Relaxed structures: In0.3125Ga0.6875As0.0625Sb0.9375/Al0.75Ga0.25As0.0625Sb0.9375 on GaSb(001)

Each layer is strained to the substrate's lattice, and an alloy is one quasirandom cell.

A superlattice of the two layers (Al19As2Ga20In9Sb46), relaxed in r2SCAN:
96
Lattice="8.6394 0 0 0 8.6394 0 0 0 37.3477" pbc="T T T"
Ga 4.283 4.363 0.746
Ga 0.034 8.611 0.721
In 0.02 4.338 0.769
Ga 4.276 8.604 0.757
Sb 6.497 8.625 2.177
Sb 6.374 4.324 2.309
Sb 2.131 8.547 2.335
Sb 2.247 4.426 2.415
In 6.488 2.108 3.95
In 2.147 2.152 4
Ga 2.141 6.501 4.023
In 6.489 6.522 3.969
Sb 4.25 6.566 5.588
Sb 4.34 2.077 5.671
Sb 8.614 2.188 5.735
Sb 0.055 6.461 5.664
Ga 0.008 8.629 7.183
Ga 4.313 8.62 7.19
In 4.413 4.343 7.263
Ga 8.563 4.339 7.28
Sb 2.172 8.637 8.704
Sb 6.473 8.62 8.688
Sb 2.081 4.321 8.801
As 6.578 4.328 8.788
Ga 2.167 2.13 10.249
Ga 6.494 2.223 10.171
Ga 6.498 6.405 10.169
Ga 2.167 6.507 10.252
Sb 0.002 2.077 11.72
Sb 4.348 6.457 11.73
Sb 8.631 6.556 11.705
Sb 4.332 2.181 11.751
In 0.032 4.326 13.336
Ga 4.302 4.333 13.301
Ga 4.333 8.626 13.252
Ga 8.636 8.625 13.303
Sb 2.178 8.557 14.817
Sb 6.472 8.636 14.783
Sb 6.383 4.312 14.874
Sb 2.268 4.399 14.962
In 2.19 2.116 16.534
Ga 2.193 6.517 16.511
In 6.463 6.502 16.544
In 6.455 2.127 16.551
Sb 0.106 6.488 18.133
Sb 0.006 2.153 18.248
Sb 4.227 6.511 18.184
Sb 4.318 2.133 18.304
Al 0.026 4.352 19.719
Al 4.299 4.353 19.727
Al 0.021 8.609 19.733
Al 4.301 8.608 19.791
Sb 6.481 4.361 21.246
Sb 2.162 4.33 21.293
Sb 2.146 8.628 21.321
Sb 6.494 8.599 21.28
Al 2.155 2.168 22.825
Al 6.484 2.17 22.767
Ga 6.476 6.469 22.842
Al 2.168 6.47 22.856
Sb 4.336 2.161 24.332
Sb 8.622 2.173 24.337
Sb 4.334 6.478 24.403
Sb 8.628 6.47 24.362
Al 4.326 0.032 25.917
Al 8.628 0.008 25.874
Al 4.324 4.288 25.914
Ga 8.63 4.317 25.874
Sb 2.134 0.029 27.427
Sb 6.5 0.022 27.444
Sb 2.126 4.292 27.416
Sb 6.509 4.301 27.429
Al 2.139 6.475 28.913
Ga 6.494 6.474 28.918
Al 2.035 2.165 29.012
Ga 6.575 2.169 28.993
Sb 4.324 2.176 30.415
As 8.621 2.164 30.446
Sb 4.327 6.466 30.419
Sb 8.625 6.478 30.461
Al 4.329 0.007 31.917
Al 8.617 0.115 31.878
Al 8.617 4.207 31.887
Al 4.331 4.314 31.969
Sb 2.154 0.027 33.408
Sb 2.135 4.294 33.447
Sb 6.471 0.033 33.458
Sb 6.492 4.295 33.501
Al 2.151 6.496 34.932
Al 2.178 2.144 34.995
Ga 6.481 6.502 34.972
Al 6.446 2.144 35.069
Sb 0.025 2.079 36.512
Sb 4.308 6.487 36.503
Sb 0.003 6.551 36.457
Sb 4.276 2.16 36.617
